Relaxed structures from a DFT study of the gas-phase abstraction MoOCl3 + H → MoOCl2 + HCl

They can include metastable forms and fragments. Learned potentials proposed many of the starting structures.

The products' complex (3 Cl, 1 H, 1 Mo and 1 O atoms, triplet), relaxed in ωB97X-D3(BJ):
6
pbc="F F F"
Mo -0.192 0.115 -0.82
Cl -0.263 0.439 1.847
Cl 1.805 -0.965 -0.38
Cl -2.199 -0.979 -0.704
O -0.113 1.349 -1.9
H 0.961 0.041 1.958
